Relaxed crystal structures

Tl2PbI4 (Cmmm), relaxed in r2SCAN+rVV10:
{"group": "Cmmm", "cell": {"a": 10.021, "b": 13.754, "c": 4.696}, "sites": [["Tl", "4e", 0.25, 0.25, 0], ["Pb", "2c", 0.5, 0, 0.5], ["I", "4g", 0.2734, 0, 0], ["I", "4j", 0, 0.2632, 0.5]]}

CsTl3I4 (Pm-3m), relaxed in r2SCAN+rVV10:
{"group": "Pm-3m", "cell": {"a": 7.152}, "sites": [["Cs", "1a", 0, 0, 0], ["Tl", "3c", 0, 0.5, 0.5], ["I", "1b", 0.5, 0.5, 0.5], ["I", "3d", 0.5, 0, 0]]}

RbTl3I4 (Pm-3m), relaxed in r2SCAN+rVV10:
{"group": "Pm-3m", "cell": {"a": 7.034}, "sites": [["Rb", "1a", 0, 0, 0], ["Tl", "3c", 0, 0.5, 0.5], ["I", "1b", 0.5, 0.5, 0.5], ["I", "3d", 0.5, 0, 0]]}

CsTl3I4 (Cmmm), relaxed in r2SCAN+rVV10:
{"group": "Cmmm", "cell": {"a": 10.138, "b": 14.272, "c": 5.027}, "sites": [["Tl", "4e", 0.25, 0.25, 0], ["Cs", "2c", 0.5, 0, 0.5], ["Tl", "2d", 0, 0, 0.5], ["I", "4g", 0.2325, 0, 0], ["I", "4j", 0, 0.2417, 0.5]]}

CsTl3I4 (R-3m), relaxed in r2SCAN:
{"group": "R-3m", "cell": {"a": 5.11, "c": 50.088}, "sites": [["Cs", "3a", 0, 0, 0], ["Tl", "3b", 0, 0, 0.5], ["Tl", "6c", 0, 0, 0.245], ["I", "6c", 0, 0, 0.1275], ["I", "6c", 0, 0, 0.382]]}

RbTlI2 (P4/mmm), relaxed in r2SCAN+rVV10:
{"group": "P4/mmm", "cell": {"a": 5.036, "c": 7.114}, "sites": [["Tl", "1a", 0, 0, 0], ["Rb", "1d", 0.5, 0.5, 0.5], ["I", "1c", 0.5, 0.5, 0], ["I", "1b", 0, 0, 0.5]]}

CsTlI2 (P4/mmm), relaxed in r2SCAN+rVV10:
{"group": "P4/mmm", "cell": {"a": 6.163, "c": 4.374}, "sites": [["Tl", "1a", 0, 0, 0], ["Cs", "1c", 0.5, 0.5, 0], ["I", "2e", 0, 0.5, 0.5]]}
